Relaxed structures from a DFT study of a regular Si-N bond near the interface of Si3N4 on the polar faces of GaN

They can include metastable forms and reference structures, such as a clean host or a free molecule. Learned potentials proposed many of the starting structures, and made any amorphous part.

A reaction's end (Ga75H23N146OSi50), relaxed in r2SCAN:
295
Lattice="11.4786 0 0 -0.4415 11.4701 0 -0.2932 -0.2245 23.9293" pbc="T T T"
H 7.261 10.283 0.02
N 10.167 1.236 0.442
N 0.046 6.633 0.538
N 9.194 4.404 0.684
N 1.69 0.435 0.841
N 6.999 1.962 0.798
N 3.846 2.71 0.84
N 0.774 3.572 0.833
N 6.142 4.974 0.777
N 10.545 9.639 0.786
N 4.305 11.081 0.776
N 3.07 5.768 0.896
N 8.318 7.353 0.929
N 5.285 8.07 0.941
N 2.165 8.863 0.874
N 7.426 10.402 1.009
Ga 8.743 2.498 1.25
Ga 10.144 7.843 1.347
Ga 9.238 10.976 1.315
Ga 6.533 0.267 1.441
Ga 0.409 1.683 1.355
Ga 5.699 3.167 1.413
Ga 10.959 4.876 1.417
Ga 1.786 7.033 1.393
Ga 0.843 10.19 1.4
Ga 3.38 0.895 1.452
Ga 2.59 4.069 1.478
Ga 7.857 5.56 1.464
Ga 4.777 6.26 1.458
Ga 3.93 9.328 1.504
Ga 7.013 8.613 1.564
N 0.361 1.744 3.335
N 8.802 2.505 3.268
N 10.974 4.834 3.338
N 10.114 7.848 3.311
N 9.225 10.94 3.296
N 6.538 0.195 3.397
N 3.479 0.947 3.404
N 5.659 3.258 3.373
N 2.576 4 3.415
N 7.882 5.55 3.384
N 4.82 6.31 3.412
N 1.7 7.087 3.365
N 3.916 9.365 3.425
N 0.818 10.127 3.371
N 7.013 8.613 3.47
Ga 1.686 0.454 3.99
Ga 10.097 1.238 3.99
Ga 7.018 1.993 3.958
Ga 3.908 2.731 4.032
Ga 0.806 3.509 4.001
Ga 9.217 4.267 3.983
Ga 6.113 5.023 4.03
Ga 3.028 5.802 4
Ga -0.049 6.602 4.021
Ga 8.36 7.336 4.02
Ga 2.127 8.866 4.027
Ga 10.534 9.649 3.978
Ga 7.462 10.428 4.007
Ga 5.238 8.086 4.065
Ga 4.35 11.158 4.058
N 7.012 1.987 5.93
N 9.22 4.275 5.933
N 10.531 9.649 5.937
N 1.691 0.46 5.962
N 10.097 1.225 5.954
N 3.906 2.744 5.981
N 0.812 3.512 5.955
N 6.121 5.031 5.969
N 3.025 5.805 5.958
N -0.063 6.584 5.966
N 8.349 7.345 5.96
N 5.231 8.096 5.997
N 2.133 8.877 5.974
N 7.458 10.416 5.959
N 4.347 11.162 6.001
Ga 6.564 0.21 6.6
Ga 3.449 0.966 6.624
Ga 0.383 1.733 6.625
Ga 8.767 2.493 6.585
Ga 5.678 3.242 6.595
Ga 2.58 4.022 6.605
Ga 10.983 4.789 6.593
Ga 7.89 5.554 6.566
Ga 4.789 6.3 6.603
Ga 1.715 7.087 6.598
Ga 10.107 7.88 6.603
Ga 7.009 8.627 6.577
Ga 3.898 9.373 6.613
Ga 0.812 10.154 6.622
Ga 9.219 10.914 6.61
N 8.761 2.499 8.537
N 5.669 3.238 8.545
N 10.995 4.792 8.543
N 7.883 5.568 8.501
N 4.791 6.29 8.548
N 1.72 7.091 8.537
N 6.999 8.63 8.52
N 6.55 0.197 8.56
N 3.447 0.97 8.578
N 0.391 1.73 8.597
N 2.579 4.02 8.561
N 10.112 7.908 8.551
N 3.894 9.36 8.551
N 0.819 10.152 8.592
N 9.217 10.912 8.569
Ga 9.207 4.303 9.127
Ga -0.052 6.603 9.138
Ga 8.337 7.357 9.119
Ga 5.236 8.085 9.139
Ga 10.088 1.23 9.195
Ga 6.996 1.981 9.188
Ga 3.9 2.753 9.219
Ga 0.835 3.516 9.243
Ga 6.131 5.019 9.157
Ga 3.015 5.803 9.199
Ga 2.136 8.863 9.222
Ga 7.446 10.4 9.187
Ga 4.32 11.144 9.175
Ga 1.709 0.446 9.285
Ga 10.548 9.684 9.283
N 9.199 4.344 11.05
N 8.345 7.381 11.033
N 10.065 1.246 11.134
N 6.142 4.988 11.107
N 3.006 5.805 11.143
N -0.058 6.638 11.056
N 5.246 8.05 11.074
N 4.277 11.097 11.11
N 6.994 1.964 11.155
N 3.897 2.761 11.173
N 0.828 3.53 11.239
N 2.146 8.836 11.178
N 7.431 10.398 11.153
N 1.719 0.433 11.267
N 10.556 9.747 11.314
Ga 6.477 0.158 11.71
Ga 8.775 2.568 11.695
Ga 10.961 4.871 11.65
Ga 7.872 5.627 11.712
Ga 4.798 6.255 11.702
Ga 10.092 7.902 11.726
Ga 6.998 8.591 11.699
Ga 3.933 9.286 11.748
Ga 5.67 3.222 11.775
Ga 1.676 7.054 11.814
Ga 3.492 0.968 11.863
Ga 0.351 1.715 11.853
Ga 2.604 4.056 11.923
Ga 9.128 11.003 11.867
Ga 0.93 10.107 12.007
H 3.774 1.126 13.445
H 0.206 1.523 13.39
N 6.1 -0.007 13.54
N 8.946 2.953 13.545
N 10.791 5.202 13.581
N 8.08 5.779 13.627
N 5.011 6.104 13.598
N 9.995 7.824 13.621
N 6.981 8.284 13.587
N 1.399 7.129 13.735
N 4.058 8.683 13.739
N 2.948 4.278 13.797
N 9.024 -0.006 13.926
N 5.577 3.137 13.861
H -0.017 4.539 14
N 1.567 9.817 13.952
H 6.548 3.385 14.086
Si 9.147 4.575 14.076
Si 8.399 7.423 14.141
H 4.262 9.62 14.121
Si 5.494 7.612 14.191
Si -0.222 6.84 14.255
H 0.443 2.663 14.445
Si 4.554 4.651 14.353
Si 2.382 8.337 14.475
H 9.322 10.967 14.477
Si 5.591 1.326 14.564
Si 6.957 11.173 14.609
Si 8.831 1.714 14.704
N 0.547 3.4 15.148
Si 0.891 10.6 15.243
N 7.251 1.372 15.268
Si 2.172 3.904 15.264
N 1.519 0.807 15.499
N 9.196 4.326 15.742
N 10.666 10.646 15.668
N 3.366 2.735 15.841
N 8.467 7.862 15.845
N 4.653 0.455 15.896
N 10.091 1.834 15.904
N 5.694 7.647 15.902
N 6.587 10.172 15.917
N -0.398 6.785 16.002
N 4.706 4.831 16.084
Si 10.606 3.457 16.166
N 2.804 8.04 16.162
Si -0.105 0.806 16.274
Si 3.019 1.174 16.274
H 9.037 5.115 16.355
N 1.95 5.25 16.397
Si 7.038 8.589 16.433
Si 9.798 7.584 16.889
Si 4.375 7.921 16.898
N 1.284 10.027 16.882
Si 5.272 10.863 16.91
Si 4.539 3.337 16.973
H 6.423 2.054 17.051
Si 0.489 5.746 17.135
Si 3.445 5.387 17.206
Si -0.368 10.197 17.289
N 4.248 9.577 17.518
N 11.065 4.207 17.605
Si 2.512 9.171 17.582
N 5.699 2.357 17.708
H 6.79 6.042 17.84
N 2.598 1.347 17.925
N 10.295 8.917 17.931
N -0.144 0.316 17.996
N 9.377 6.434 18.077
N 4.062 6.695 18.099
N 7.096 8.771 18.143
N 6.861 0.12 18.161
N 3.501 3.991 18.192
H 2.05 0.607 18.336
H 8.743 2.131 18.646
N 0.571 6.755 18.557
Si 7.911 5.986 18.791
Si 2.672 2.726 18.935
Si 7.379 10.362 18.872
Si 10.056 3.883 19.045
Si 5.921 1.272 19.14
N 9.642 2.202 19.119
N 8.349 4.422 19.329
N 2.099 8.849 19.312
Si 10.367 0.684 19.415
Si 10.545 6.509 19.357
N 8.984 10.673 19.5
Si 10.11 9.295 19.637
Si 6.506 8.131 19.706
Si 4.273 6.288 19.833
N 4.981 -0.056 19.938
Si 1.585 7.263 19.876
N 1.284 3.025 19.951
N 3.794 2.309 20.142
N 10.921 4.98 20.067
N 5.423 4.909 20.174
N 2.53 5.844 20.199
N 7.496 6.863 20.244
N 4.896 7.942 20.237
N 9.9 7.769 20.313
N 6.648 9.759 20.309
N 6.39 2.474 20.359
Si 7.119 4.027 20.438
N 2.141 0.324 20.497
Si 1.119 4.654 20.589
N -0.025 9.887 20.588
Si 1.719 10.071 20.562
Si 3.777 0.736 20.796
Si 4.89 3.375 20.757
Si 4.786 9.737 20.791
Si 1.133 1.603 21.048
N 10.993 0.935 21.132
H -0.385 10.699 21.107
N 0.715 7.372 21.544
Si 8.691 7.376 21.466
H 0.191 8.248 21.514
N 3.138 9.898 21.646
Si 7.262 10.098 21.911
N 8.369 0.29 22.145
N 7.387 4.264 22.174
H 2.619 7.39 22.233
N 0.787 4.84 22.311
N 8.211 8.752 22.317
N 4.529 3.646 22.423
N 9.548 6.027 22.36
N 5.532 10.151 22.393
H 7.571 0.827 22.506
N 4.083 0.936 22.474
Si 9.812 1.259 22.497
N 1.686 2.306 22.531
N 10.142 3.036 22.519
H 5.615 6.117 22.571
Si -0.168 6.239 22.64
O 3.42 7.098 22.688
Si 8.984 4.388 22.835
Si 3.44 2.405 23.045
Si 0.396 3.358 23.038
Si 5.822 4.715 22.951
Si 4.054 10.821 22.953
H 3.113 6.312 23.2
H 10.186 9.402 23.694
H 7.963 7.279 23.848
H 4.939 7.856 23.848
H 1.958 8.634 23.786

A reaction's end (Ga75H23N146OSi50), relaxed in r2SCAN:
295
Lattice="11.4786 0 0 -0.4415 11.4701 0 -0.2932 -0.2245 23.9293" pbc="T T T"
H 7.389 10.338 0.041
N 0.058 6.639 0.547
N 10.153 1.273 0.738
N 9.222 4.434 0.682
N 7.049 1.996 0.836
N 6.206 5.029 0.792
N 3.09 5.788 0.835
N 2.199 8.887 0.836
N 10.571 9.685 0.819
N 4.343 11.114 0.805
N 1.735 0.509 0.883
N 0.797 3.545 0.856
N 8.345 7.399 0.934
N 5.293 8.105 0.896
N 4.002 2.744 0.962
N 7.463 10.428 1.043
Ga 8.808 2.498 1.296
Ga 10.983 4.858 1.402
Ga 4.863 6.294 1.434
Ga 1.75 7.092 1.389
Ga 10.169 7.881 1.353
Ga 0.87 10.238 1.399
Ga 9.264 11.034 1.418
Ga 6.583 0.302 1.465
Ga 3.444 0.933 1.496
Ga 0.368 1.696 1.483
Ga 5.816 3.215 1.498
Ga 2.597 4 1.473
Ga 7.932 5.598 1.48
Ga 3.953 9.372 1.505
Ga 7.04 8.651 1.567
N 8.815 2.537 3.347
N 11.002 4.841 3.34
N 1.737 7.094 3.334
N 10.148 7.867 3.32
N 6.568 0.215 3.425
N 3.509 0.968 3.441
N 0.406 1.757 3.439
N 5.709 3.291 3.436
N 2.607 4.036 3.4
N 7.915 5.582 3.4
N 4.826 6.327 3.368
N 3.939 9.382 3.42
N 0.851 10.148 3.37
N 9.246 10.937 3.392
N 7.026 8.626 3.473
Ga 1.724 0.466 4.038
Ga 10.113 1.257 4.032
Ga 7.057 2.01 4.01
Ga 3.944 2.758 4.045
Ga 0.835 3.536 4.029
Ga 9.243 4.288 4.012
Ga 6.148 5.06 4.045
Ga 3.054 5.818 4.018
Ga -0.028 6.606 4.014
Ga 8.389 7.363 4.03
Ga 2.153 8.884 4.026
Ga 10.567 9.662 4.008
Ga 7.481 10.439 4.043
Ga 5.257 8.102 4.062
Ga 4.384 11.177 4.076
N 1.719 0.464 5.998
N 10.117 1.237 5.997
N 7.028 1.996 5.973
N 3.924 2.76 5.992
N 0.84 3.53 5.977
N 9.242 4.296 5.962
N 6.139 5.057 5.978
N 3.047 5.817 5.96
N -0.037 6.595 5.96
N 8.371 7.363 5.968
N 5.248 8.103 5.991
N 2.154 8.882 5.97
N 10.563 9.657 5.962
N 7.472 10.423 5.989
N 4.367 11.17 6.015
Ga 6.581 0.217 6.625
Ga 3.475 0.979 6.641
Ga 0.405 1.744 6.642
Ga 8.787 2.508 6.608
Ga 5.696 3.261 6.606
Ga 2.602 4.034 6.624
Ga 11.006 4.805 6.607
Ga 7.911 5.573 6.578
Ga 4.809 6.315 6.618
Ga 1.732 7.098 6.604
Ga 10.131 7.889 6.613
Ga 7.026 8.634 6.591
Ga 3.918 9.381 6.618
Ga 0.836 10.159 6.644
Ga 9.24 10.92 6.626
N 7.894 5.577 8.509
N 1.733 7.093 8.538
N 7.009 8.631 8.528
N 6.56 0.198 8.578
N 3.465 0.977 8.591
N 0.408 1.736 8.612
N 8.773 2.506 8.556
N 5.68 3.248 8.552
N 2.595 4.026 8.573
N 11.012 4.799 8.553
N 4.802 6.296 8.556
N 10.127 7.91 8.559
N 3.908 9.362 8.552
N 0.837 10.155 8.608
N 9.231 10.912 8.583
Ga 9.221 4.312 9.129
Ga -0.039 6.608 9.147
Ga 8.35 7.363 9.129
Ga 5.248 8.089 9.149
Ga 10.102 1.232 9.2
Ga 7.002 1.985 9.195
Ga 3.916 2.759 9.232
Ga 6.144 5.025 9.165
Ga 3.028 5.807 9.209
Ga 2.153 8.862 9.226
Ga 7.458 10.401 9.195
Ga 4.331 11.145 9.187
Ga 1.726 0.451 9.295
Ga 0.849 3.521 9.254
Ga 10.562 9.685 9.294
N 9.205 4.348 11.045
N 8.352 7.382 11.039
N 10.069 1.243 11.136
N 6.151 4.985 11.11
N 3.014 5.802 11.148
N -0.053 6.636 11.061
N 5.252 8.045 11.079
N 4.279 11.091 11.118
N 6.991 1.958 11.156
N 3.906 2.76 11.182
N 0.837 3.53 11.246
N 2.158 8.825 11.171
N 7.433 10.393 11.155
N 1.729 0.432 11.276
N 10.564 9.746 11.32
Ga 6.48 0.152 11.718
Ga 8.773 2.569 11.672
Ga 10.965 4.867 11.651
Ga 7.878 5.626 11.713
Ga 4.806 6.248 11.707
Ga 10.098 7.902 11.733
Ga 7.002 8.589 11.704
Ga 5.678 3.221 11.787
Ga 1.682 7.048 11.813
Ga 3.938 9.279 11.756
Ga 3.502 0.967 11.871
Ga 0.355 1.712 11.852
Ga 2.612 4.054 11.93
Ga 9.127 11 11.867
Ga 0.945 10.099 11.997
H 0.193 1.525 13.386
N 6.083 -0.029 13.544
H 3.802 1.139 13.453
N 8.894 2.957 13.515
N 10.781 5.188 13.576
N 8.074 5.775 13.628
N 5.023 6.084 13.598
N 9.993 7.812 13.625
N 6.978 8.279 13.589
N 1.398 7.108 13.731
N 4.069 8.652 13.734
N 2.961 4.271 13.798
N 8.996 -0.024 13.898
N 5.58 3.128 13.87
N 1.635 9.794 13.906
H -0.024 4.528 13.996
H 6.553 3.367 14.096
Si 9.132 4.562 14.069
Si 8.394 7.416 14.14
H 4.265 9.59 14.118
Si 5.496 7.593 14.187
Si -0.224 6.822 14.25
H 0.467 2.677 14.402
Si 4.563 4.64 14.364
H 9.314 10.958 14.432
Si 2.397 8.305 14.466
Si 5.572 1.312 14.561
Si 6.941 11.152 14.613
Si 8.805 1.703 14.653
N 0.564 3.394 15.126
Si 0.955 10.581 15.182
N 7.242 1.355 15.263
Si 2.181 3.906 15.263
N 1.559 0.791 15.431
N 10.713 10.601 15.505
N 9.19 4.295 15.734
N 10.116 1.82 15.768
N 8.445 7.844 15.844
N 4.632 0.451 15.895
N 3.361 2.739 15.854
N 5.667 7.629 15.896
N 6.569 10.157 15.928
N -0.396 6.764 15.991
Si -0.094 0.773 16.097
Si 10.616 3.432 16.132
N 4.703 4.829 16.099
N 2.791 8.02 16.16
Si 3.009 1.178 16.28
H 9.045 5.09 16.344
N 1.956 5.254 16.384
Si 7.007 8.561 16.434
N 1.285 10.026 16.844
Si 9.794 7.557 16.86
Si 4.358 7.918 16.903
Si 5.231 10.855 16.907
Si 4.52 3.341 16.992
H 6.378 2.035 17.064
Si 0.499 5.738 17.131
Si 3.437 5.391 17.212
Si -0.389 10.175 17.156
N 4.212 9.57 17.522
N 11.08 4.203 17.565
Si 2.482 9.155 17.587
N 5.671 2.359 17.728
N -0.199 0.303 17.786
H 6.784 6.055 17.826
N 10.312 8.899 17.849
N 2.56 1.359 17.933
N 9.38 6.421 18.058
N 4.044 6.698 18.112
N 6.994 8.724 18.142
N 6.768 0.105 18.16
H 8.576 2.297 18.163
N 3.47 3.997 18.209
H 2.018 0.604 18.327
N 0.596 6.727 18.574
N 9.446 2.235 18.681
Si 7.901 6.017 18.78
Si 7.284 10.325 18.823
Si 9.992 3.882 18.943
Si 10.143 0.708 19.008
Si 2.679 2.721 18.979
Si 5.875 1.282 19.17
N 8.332 4.458 19.317
Si 10.55 6.485 19.347
N 2.081 8.843 19.334
N 8.902 10.637 19.274
Si 10.079 9.3 19.54
Si 6.465 8.122 19.738
Si 4.259 6.277 19.839
Si 1.585 7.251 19.932
N 4.937 -0.04 19.996
N 10.896 4.925 20.022
N 1.322 2.992 20.062
N 3.839 2.312 20.15
N 5.418 4.918 20.168
N 7.491 6.878 20.241
N 2.547 5.851 20.293
N 9.893 7.779 20.259
N 4.865 7.929 20.304
N 6.623 9.764 20.313
N 6.423 2.486 20.365
Si 7.129 4.052 20.431
N 2.098 0.325 20.525
N -0.078 9.916 20.52
N 10.746 1.013 20.554
Si 1.075 4.626 20.634
Si 1.686 10.062 20.575
Si 0.862 1.47 20.847
Si 4.935 3.379 20.776
Si 4.777 9.771 20.822
Si 3.726 0.766 20.857
H -0.478 10.761 20.929
Si 8.705 7.391 21.447
H 0.104 8.194 21.499
N 0.681 7.354 21.552
N 3.126 9.917 21.697
Si 7.305 10.13 21.9
N 8.544 0.26 22.177
Si 10.012 1.338 22.181
N 7.399 4.37 22.151
N 0.704 4.787 22.325
N 8.219 8.76 22.299
N 10.039 3.081 22.442
N 9.547 6.065 22.359
N 5.556 10.194 22.412
N 4.05 0.97 22.533
N 4.723 3.656 22.462
N 0.357 1.448 22.574
Si -0.189 6.215 22.642
H 5.538 6.178 22.612
H 7.845 0.802 22.699
O 2.192 2.944 22.788
Si 8.99 4.399 22.811
Si 0.485 3.2 23.037
Si 5.908 4.784 22.96
Si 4.079 10.86 22.981
H 0.931 0.859 23.238
Si 3.679 2.506 23.169
H 2.753 5.502 23.743
H 1.958 8.675 23.742
H 10.171 9.476 23.729
H 8.004 7.316 23.849
H 5.055 7.949 23.807

A reaction's end (Ga75H23N146OSi50), relaxed in HSE06:
295
Lattice="11.4786 0 0 -0.4415 11.4701 0 -0.2932 -0.2245 23.9293" pbc="T T T"
H 7.26 10.283 0.02
N 10.168 1.236 0.442
N 0.043 6.634 0.532
N 9.194 4.405 0.681
N 7 1.962 0.817
N 3.847 2.712 0.836
N 0.775 3.573 0.828
N 6.142 4.975 0.773
N 10.544 9.64 0.794
N 4.307 11.078 0.77
N 1.69 0.435 0.861
N 3.068 5.771 0.913
N 8.319 7.356 0.93
N 5.283 8.07 0.948
N 2.163 8.864 0.885
N 7.426 10.4 1.007
Ga 8.745 2.499 1.251
Ga 9.236 10.975 1.318
Ga 6.534 0.264 1.443
Ga 3.384 0.896 1.45
Ga 0.409 1.686 1.357
Ga 5.699 3.169 1.413
Ga 10.96 4.876 1.411
Ga 1.782 7.035 1.398
Ga 10.144 7.843 1.351
Ga 0.842 10.19 1.409
Ga 2.589 4.068 1.477
Ga 7.857 5.561 1.46
Ga 4.778 6.259 1.463
Ga 3.929 9.329 1.509
Ga 7.012 8.613 1.567
N 0.359 1.745 3.336
N 8.803 2.506 3.27
N 10.974 4.834 3.334
N 10.114 7.847 3.315
N 9.224 10.94 3.299
N 6.538 0.193 3.4
N 3.482 0.947 3.404
N 5.659 3.259 3.374
N 2.575 3.998 3.415
N 7.882 5.549 3.382
N 4.821 6.31 3.416
N 1.697 7.086 3.37
N 3.916 9.365 3.43
N 0.817 10.126 3.379
N 7.013 8.612 3.473
Ga 1.687 0.456 3.988
Ga 10.097 1.238 3.992
Ga 7.018 1.992 3.955
Ga 3.908 2.73 4.032
Ga 0.805 3.51 4.001
Ga 9.218 4.267 3.982
Ga 6.114 5.022 4.032
Ga 3.028 5.801 3.999
Ga -0.051 6.6 4.024
Ga 8.359 7.334 4.021
Ga 2.127 8.865 4.031
Ga 10.532 9.649 3.982
Ga 7.461 10.428 4.01
Ga 5.238 8.086 4.067
Ga 4.35 11.158 4.061
N 7.012 1.986 5.929
N 9.22 4.275 5.933
N 10.53 9.648 5.94
N 1.692 0.46 5.962
N 10.097 1.224 5.956
N 3.906 2.742 5.981
N 0.812 3.512 5.955
N 6.121 5.03 5.97
N 3.024 5.804 5.958
N -0.064 6.582 5.968
N 8.348 7.343 5.962
N 5.232 8.095 6
N 2.133 8.875 5.977
N 7.458 10.415 5.962
N 4.347 11.161 6.004
Ga 6.564 0.209 6.6
Ga 3.449 0.965 6.624
Ga 0.383 1.732 6.623
Ga 8.766 2.492 6.584
Ga 5.678 3.241 6.594
Ga 2.58 4.021 6.604
Ga 10.983 4.788 6.594
Ga 7.89 5.552 6.567
Ga 4.789 6.298 6.603
Ga 1.715 7.085 6.598
Ga 10.106 7.878 6.605
Ga 7.009 8.625 6.579
Ga 3.898 9.372 6.615
Ga 0.811 10.153 6.62
Ga 9.218 10.913 6.611
N 8.761 2.498 8.537
N 5.669 3.237 8.544
N 10.994 4.791 8.544
N 7.883 5.565 8.503
N 4.791 6.288 8.549
N 1.719 7.088 8.538
N 6.999 8.628 8.523
N 6.55 0.196 8.562
N 3.448 0.967 8.578
N 0.391 1.729 8.595
N 2.579 4.019 8.56
N 10.111 7.905 8.553
N 3.894 9.357 8.553
N 0.818 10.15 8.591
N 9.216 10.911 8.571
Ga 9.207 4.301 9.128
Ga -0.053 6.601 9.139
Ga 8.336 7.355 9.121
Ga 5.236 8.082 9.14
Ga 10.088 1.229 9.192
Ga 6.995 1.98 9.187
Ga 3.9 2.751 9.216
Ga 0.836 3.515 9.24
Ga 6.13 5.017 9.157
Ga 3.015 5.801 9.2
Ga 2.135 8.86 9.22
Ga 7.445 10.398 9.188
Ga 4.321 11.142 9.176
Ga 1.708 0.443 9.28
Ga 10.548 9.681 9.283
N 8.343 7.378 11.034
N 10.064 1.244 11.132
N 9.2 4.341 11.051
N 6.143 4.984 11.108
N 3.006 5.804 11.145
N -0.06 6.635 11.057
N 5.246 8.046 11.076
N 4.28 11.092 11.112
N 6.994 1.963 11.154
N 3.897 2.758 11.171
N 0.83 3.53 11.235
N 2.146 8.834 11.176
N 7.43 10.395 11.158
N 1.718 0.428 11.259
N 10.554 9.744 11.314
Ga 10.961 4.867 11.649
Ga 6.477 0.159 11.713
Ga 8.775 2.565 11.694
Ga 7.872 5.623 11.712
Ga 4.799 6.25 11.705
Ga 10.09 7.898 11.727
Ga 6.997 8.586 11.701
Ga 3.931 9.28 11.745
Ga 0.354 1.713 11.843
Ga 5.667 3.218 11.774
Ga 1.674 7.053 11.813
Ga 3.491 0.963 11.858
Ga 2.605 4.054 11.921
Ga 9.128 11.003 11.861
Ga 0.929 10.106 12.003
H 3.747 1.116 13.443
H 0.212 1.521 13.387
N 6.106 0.014 13.546
N 8.947 2.951 13.545
N 10.795 5.197 13.581
N 8.084 5.772 13.626
N 5.015 6.093 13.6
N 9.99 7.815 13.621
N 6.978 8.273 13.589
N 1.393 7.133 13.735
N 4.055 8.674 13.737
N 2.946 4.279 13.798
N 9.025 0.001 13.933
N 5.574 3.13 13.87
H -0.017 4.537 14.005
N 1.564 9.816 13.952
H 6.543 3.384 14.091
Si 9.154 4.572 14.072
Si 8.396 7.413 14.142
H 4.262 9.607 14.122
Si 5.492 7.602 14.19
Si -0.226 6.836 14.254
Si 4.549 4.644 14.358
H 0.453 2.659 14.458
Si 2.379 8.338 14.475
H 9.321 10.978 14.484
Si 5.605 1.338 14.579
Si 6.959 11.185 14.615
Si 8.839 1.718 14.708
N 0.554 3.4 15.154
Si 0.896 10.601 15.245
N 7.26 1.377 15.28
Si 2.176 3.911 15.269
N 1.526 0.807 15.504
N 9.203 4.322 15.738
N 10.674 10.652 15.668
N 3.368 2.742 15.841
N 8.464 7.859 15.846
N 4.66 0.469 15.897
N 10.103 1.836 15.902
N 5.692 7.647 15.9
N 6.587 10.176 15.916
N -0.403 6.781 16
N 4.697 4.833 16.088
Si 10.611 3.459 16.164
N 2.804 8.042 16.162
Si -0.095 0.808 16.275
Si 3.025 1.181 16.275
H 9.041 5.108 16.352
N 1.945 5.252 16.403
Si 7.035 8.591 16.427
Si 9.798 7.583 16.887
Si 4.376 7.926 16.896
N 1.285 10.028 16.881
Si 5.275 10.869 16.909
Si 4.532 3.34 16.978
H 6.412 2.048 17.053
Si 0.479 5.746 17.135
Si 3.44 5.391 17.208
Si -0.365 10.199 17.287
N 4.245 9.581 17.508
N 11.06 4.214 17.605
Si 2.514 9.17 17.576
N 5.689 2.354 17.708
H 6.791 6.051 17.845
N 2.598 1.356 17.922
N 10.296 8.917 17.924
N -0.141 0.316 17.995
N 9.382 6.433 18.078
N 4.059 6.7 18.097
N 7.093 8.776 18.139
N 6.851 0.124 18.161
N 3.502 3.997 18.199
H 2.051 0.616 18.332
N 0.57 6.758 18.553
H 8.742 2.14 18.674
Si 7.916 5.992 18.793
Si 2.677 2.727 18.939
Si 7.375 10.367 18.865
Si 10.058 3.892 19.043
Si 5.908 1.28 19.14
N 9.652 2.21 19.116
N 8.352 4.429 19.333
N 2.102 8.849 19.306
Si 10.372 0.688 19.414
Si 10.548 6.514 19.358
N 8.984 10.678 19.489
Si 10.109 9.3 19.626
Si 6.507 8.135 19.701
Si 4.274 6.292 19.826
N 4.984 -0.055 19.936
Si 1.585 7.264 19.868
N 1.293 3.033 19.954
N 3.803 2.301 20.138
N 10.926 4.985 20.065
N 5.423 4.913 20.181
N 2.533 5.852 20.198
N 7.497 6.867 20.242
N 4.898 7.947 20.23
N 9.898 7.776 20.31
N 6.649 9.761 20.304
N 6.391 2.485 20.351
Si 7.114 4.041 20.436
N 2.14 0.328 20.489
Si 1.722 10.073 20.548
Si 1.122 4.662 20.588
N -0.021 9.891 20.572
Si 3.777 0.727 20.798
Si 4.893 3.372 20.756
Si 4.791 9.746 20.783
Si 1.137 1.608 21.044
N 10.998 0.937 21.133
H -0.378 10.702 21.091
N 0.707 7.366 21.526
Si 8.69 7.379 21.461
H 0.181 8.239 21.49
N 3.145 9.915 21.63
Si 7.266 10.098 21.905
N 8.379 0.284 22.148
N 7.386 4.269 22.172
H 2.597 7.356 22.228
N 0.785 4.84 22.308
N 8.206 8.75 22.314
N 4.531 3.64 22.421
N 9.546 6.028 22.355
N 5.536 10.156 22.383
H 7.578 0.825 22.488
N 4.079 0.935 22.474
Si 9.818 1.258 22.501
N 1.687 2.309 22.529
N 10.142 3.034 22.522
H 5.598 6.112 22.566
Si -0.174 6.236 22.631
O 3.392 7.102 22.709
Si 8.983 4.389 22.834
Si 5.819 4.713 22.946
Si 4.059 10.822 22.946
Si 3.44 2.405 23.041
Si 0.394 3.358 23.035
H 3.104 6.321 23.23
H 10.188 9.403 23.705
H 1.959 8.632 23.799
H 7.969 7.285 23.851
H 4.937 7.855 23.857
